Relaxed surfaces of InGa2AlO6 (Pna21)

Miller indices refer to the conventional cell with roughly a = 5.1 Å, b = 8.8 Å, c = 9.4 Å. A slab's termination, or an adsorbate's site, needn't be the most stable one. Unless it was free, the lattice is the bulk crystal's, which may come from another functional.

A (010) slab (8 Al, 16 Ga, 8 In and 48 O atoms), relaxed in r2SCAN+rVV10:
80
Lattice="5.1168 0 0 0 9.5441 0 0 0 32.061" pbc="T T F"
O 2.352 1.354 7.08
O 4.703 8.273 7.071
In 1.047 9.507 7.644
Ga 3.217 2.107 8.442
Ga 3.968 7.553 8.521
O 4.942 1.508 8.739
O 2.963 3.96 8.773
O 2.155 7.966 8.816
O 5.055 5.839 8.938
Al 1.481 4.875 9.154
O 2.428 1.352 10.014
O 4.69 8.362 10.037
Al 4.066 4.83 10.244
Ga 0.731 1.946 10.263
O 0.568 3.796 10.254
O 2.43 5.863 10.334
Ga 1.172 7.433 10.41
In 3.469 0.003 11.255
O 0.017 6.055 11.532
O 3.404 3.746 11.581
O 0.001 1.296 11.838
O 1.721 8.559 11.787
In 1.655 4.72 12.188
Ga 4.065 2.641 12.95
Ga 4.338 6.822 12.993
Al 0.974 0.096 13.099
O 4.434 8.654 13.127
O 2.669 1.121 13.191
O 2.666 6.184 13.289
O 0.592 3.463 13.382
O 3.174 3.485 14.393
O 0.099 1.107 14.505
O 0.105 6.171 14.474
O 1.855 8.655 14.549
Al 3.524 0.084 14.573
Ga 1.771 6.828 14.747
Ga 1.523 2.64 14.789
In 4.252 4.723 15.655
O 2.543 1.286 15.843
O 4.197 8.534 15.887
O 0.92 3.762 16.174
O 2.574 6.058 16.218
In 0.865 9.495 16.406
Ga 3.345 2.056 17.314
Ga 3.594 7.412 17.271
O 3.262 3.883 17.512
Al 1.592 4.856 17.488
O 5.012 1.399 17.587
O 5.018 5.879 17.556
O 1.943 8.257 17.668
O 4.525 8.235 18.679
O 2.451 1.412 18.772
O 0.683 3.882 18.934
O 2.448 5.893 18.87
Al 4.143 4.868 18.962
Ga 0.779 2.05 19.068
Ga 1.052 7.413 19.111
In 3.462 9.492 19.873
O 5.115 6.068 20.223
O 3.396 3.787 20.274
O 5.1 1.283 20.529
O 1.713 8.518 20.48
In 1.648 4.775 20.806
O 2.687 1.091 21.727
Ga 3.945 2.661 21.651
Al 1.051 0.058 21.817
Ga 4.385 6.718 21.798
O 4.549 8.568 21.807
O 0.427 3.59 22.024
O 2.689 6.124 22.047
Al 3.635 0.103 22.907
O 0.061 1.067 23.123
O 2.962 3.194 23.245
O 0.175 6.28 23.322
O 2.154 8.732 23.288
Ga 1.149 2.781 23.54
Ga 1.9 6.879 23.619
In 4.07 4.735 24.417
O 0.413 3.501 24.99
O 2.765 6.126 24.98

A (010) slab (12 Al, 24 Ga, 12 In and 72 O atoms), relaxed in r2SCAN+rVV10 with the first 46 atoms held:
120
Lattice="5.1168 0 0 0 9.5441 0 0 0 40.746" pbc="T T F"
In 4.319 4.733 15.696
O 2.504 1.285 15.855
O 4.113 8.543 15.925
O 1.003 3.771 16.136
O 2.613 6.057 16.206
In 0.798 9.505 16.365
Ga 3.321 2.025 17.338
Ga 3.488 7.44 17.321
O 3.322 3.859 17.501
Al 1.661 4.853 17.47
O 4.999 1.396 17.59
O 5.093 5.876 17.568
O 1.81 8.238 17.647
O 2.441 1.396 18.814
O 2.535 5.876 18.836
O 4.369 8.238 18.757
O 0.764 3.859 18.903
Al 4.219 4.853 18.934
Ga 0.762 2.025 19.066
Ga 0.93 7.44 19.082
In 3.356 9.505 20.038
O 0.054 6.057 20.198
O 3.562 3.771 20.267
O 5.063 1.285 20.548
O 1.555 8.543 20.479
In 1.76 4.733 20.708
Ga 4.187 2.668 21.664
Ga 4.354 6.797 21.68
Al 0.897 0.081 21.812
O 4.353 8.631 21.843
O 2.582 1.104 21.91
O 2.676 6.168 21.932
O 0.748 3.466 21.989
O 3.307 3.466 23.099
O 0.024 1.104 23.178
O 0.117 6.168 23.156
O 1.795 8.631 23.245
Al 3.456 0.081 23.276
Ga 1.629 2.668 23.425
Ga 1.796 6.797 23.408
In 4.319 4.733 24.381
O 2.504 1.285 24.54
O 4.113 8.543 24.61
O 1.003 3.771 24.821
O 2.613 6.057 24.891
In 0.798 9.505 25.05
O 2.339 1.353 7.082
O 4.684 8.275 7.069
In 1.031 9.506 7.64
Ga 3.207 2.103 8.443
Ga 3.951 7.558 8.522
O 4.931 1.502 8.74
O 2.972 3.958 8.766
O 2.137 7.969 8.814
O 5.065 5.844 8.937
Al 1.491 4.876 9.144
O 2.417 1.354 10.017
O 4.668 8.359 10.041
O 0.579 3.795 10.241
Al 4.078 4.828 10.237
Ga 0.718 1.943 10.264
O 2.441 5.864 10.323
Ga 1.154 7.43 10.405
In 3.445 0.001 11.261
O 0.03 6.054 11.527
O 3.432 3.747 11.583
O 5.095 1.291 11.835
O 1.693 8.563 11.784
In 1.678 4.725 12.167
Ga 4.103 2.648 12.961
Ga 4.35 6.814 12.993
Al 0.942 0.093 13.099
O 4.403 8.648 13.129
O 2.629 1.132 13.213
O 2.674 6.189 13.274
O 0.651 3.441 13.356
O 3.249 3.493 14.408
O 0.052 1.095 14.495
O 0.122 6.175 14.472
O 1.819 8.651 14.543
Al 3.484 0.081 14.574
Ga 1.792 6.821 14.742
Ga 1.594 2.647 14.758
Ga 3.325 2.049 26.004
Ga 3.523 7.419 25.988
O 3.298 3.879 26.203
Al 1.633 4.853 26.172
O 4.995 1.402 26.274
O 5.065 5.867 26.251
O 1.868 8.265 26.338
O 4.466 8.213 27.39
O 2.443 1.417 27.472
O 2.487 5.904 27.533
O 0.714 3.876 27.617
Al 4.174 4.866 27.647
Ga 0.767 2.042 27.753
Ga 1.014 7.42 27.785
In 3.439 9.497 28.579
O 0.022 6.063 28.911
O 3.423 3.791 28.962
O 5.087 1.282 29.219
O 1.684 8.519 29.163
In 1.672 4.773 29.485
Ga 3.963 2.658 30.341
O 2.675 1.092 30.423
Al 1.039 0.056 30.509
Ga 4.399 6.715 30.482
O 4.538 8.567 30.505
O 0.449 3.587 30.705
O 2.7 6.126 30.729
Al 3.625 0.104 31.602
O 0.052 1.072 31.809
O 2.98 3.197 31.932
O 0.186 6.274 32.006
O 2.145 8.73 31.98
Ga 1.166 2.786 32.224
Ga 1.91 6.875 32.303
In 4.086 4.734 33.106
O 0.432 3.502 33.677
O 2.778 6.125 33.664
